Relaxed surfaces of NaCaAsO4 (Cmcm)

Miller indices refer to the conventional cell with roughly a = 5.9 Å, b = 9.3 Å, c = 7.3 Å. A slab's termination, or an adsorbate's site, needn't be the most stable one. Unless it was free, the lattice is the bulk crystal's, which may come from another functional.

A (010) slab (10 As, 10 Ca, 10 Na and 40 O atoms), relaxed in r2SCAN+rVV10 with the first 26 atoms held:
70
Lattice="5.8045 0 0 0 7.1085 0 0 0 38.0095" pbc="T T F"
O 1.536 1.777 14.77
O 4.268 1.777 14.77
As 2.902 1.777 15.798
Na 2.902 5.331 16.079
O 0 3.958 16.675
O 0 6.704 16.675
O 2.902 0.404 16.751
O 2.902 3.15 16.751
Na 0 1.777 17.348
As 0 5.331 17.628
O 1.366 5.331 18.657
O 4.439 5.331 18.657
Ca 2.902 0 19.005
Ca 2.902 3.554 19.005
O 1.366 1.777 19.353
O 4.439 1.777 19.353
As 0 1.777 20.381
Na 0 5.331 20.661
O 0 0.404 21.334
O 0 3.15 21.334
O 2.902 3.958 21.258
O 2.902 6.704 21.258
Na 2.902 1.777 21.931
As 2.902 5.331 22.211
O 1.536 5.331 23.24
O 4.268 5.331 23.24
O 0 3.899 7.777
O 0 6.764 7.777
Na 0 1.777 8.046
As 0 5.331 8.602
O 1.373 5.331 9.676
O 4.431 5.331 9.676
Ca 2.902 3.626 9.929
Ca 2.902 7.037 9.929
O 1.393 1.777 10.152
O 4.411 1.777 10.152
As 0 1.777 11.157
Na 0 5.331 11.564
O 0 0.42 12.138
O 0 3.134 12.138
O 2.902 3.947 12.144
O 2.902 6.715 12.144
Na 2.902 1.777 12.781
As 2.902 5.331 13.079
O 1.53 5.331 14.095
O 4.274 5.331 14.095
Ca 0 0.011 14.411
Ca 0 3.543 14.411
Ca 0 3.565 23.599
Ca 0 7.098 23.599
O 1.53 1.777 23.915
O 4.274 1.777 23.915
As 2.902 1.777 24.931
Na 2.902 5.331 25.229
O 2.902 0.393 25.865
O 2.902 3.161 25.865
O 0 3.974 25.872
O 0 6.689 25.872
Na 0 1.777 26.446
As 0 5.331 26.852
O 1.393 5.331 27.858
O 4.411 5.331 27.858
Ca 2.902 0.072 28.081
Ca 2.902 3.482 28.081
O 1.373 1.777 28.334
O 4.431 1.777 28.334
As 0 1.777 29.407
Na 0 5.331 29.964
O 0 0.345 30.232
O 0 3.21 30.232
